Relaxed surfaces of Dy5BS4 (I4/m)

Miller indices refer to the conventional cell with roughly a = 8.7 Å, c = 5.5 Å. A slab's termination, or an adsorbate's site, needn't be the most stable one. Unless it was free, the lattice is the bulk crystal's, which may come from another functional.

A (001) slab with H added as an adsorbate (B3Dy15HS12), relaxed in RPBE with the first 20 atoms held:
31
Lattice="8.8112 0 0 0 8.8112 0 0 0 20.8789" pbc="T T F"
S 6.157 0.866 6.276
S 0.866 2.654 6.276
S 7.945 6.157 6.276
S 2.654 7.945 6.276
Dy 3.589 1.951 6.532
Dy 6.86 3.589 6.532
Dy 1.951 5.222 6.532
Dy 5.222 6.86 6.532
B 4.406 4.406 6.588
Dy 0 0 6.669
B 0 0 9.189
Dy 6.346 0.837 9.189
S 3.573 1.713 9.189
Dy 0.837 2.465 9.189
S 7.099 3.573 9.189
Dy 4.406 4.406 9.189
S 1.713 5.239 9.189
Dy 7.974 6.346 9.189
S 5.239 7.099 9.189
Dy 2.465 7.974 9.189
Dy 0.003 8.803 11.698
Dy 3.567 1.881 11.828
Dy 6.924 3.55 11.826
Dy 1.921 5.222 11.829
Dy 5.246 6.882 11.825
B 4.413 4.39 11.854
S 6.157 0.844 12.096
S 0.878 2.641 12.113
S 7.955 6.135 12.103
S 2.655 7.926 12.119
H 4.036 5.144 12.825

A (001) slab with H added as an adsorbate (B3Dy15HS12), relaxed in RPBE with the first 20 atoms held:
31
Lattice="8.8112 0 0 0 8.8112 0 0 0 20.8789" pbc="T T F"
S 6.157 0.866 6.276
S 0.866 2.654 6.276
S 7.945 6.157 6.276
S 2.654 7.945 6.276
Dy 3.589 1.951 6.532
Dy 6.86 3.589 6.532
Dy 1.951 5.222 6.532
Dy 5.222 6.86 6.532
B 4.406 4.406 6.588
Dy 0 0 6.669
B 0 0 9.189
Dy 6.346 0.837 9.189
S 3.573 1.713 9.189
Dy 0.837 2.465 9.189
S 7.099 3.573 9.189
Dy 4.406 4.406 9.189
S 1.713 5.239 9.189
Dy 7.974 6.346 9.189
S 5.239 7.099 9.189
Dy 2.465 7.974 9.189
Dy 0 0 11.699
Dy 3.565 1.901 11.814
Dy 6.911 3.565 11.814
B 4.406 4.406 11.782
Dy 1.901 5.247 11.814
Dy 5.247 6.911 11.814
S 6.153 0.872 12.12
S 0.872 2.659 12.12
S 7.939 6.153 12.12
S 2.659 7.939 12.12
H 4.406 4.406 13.054
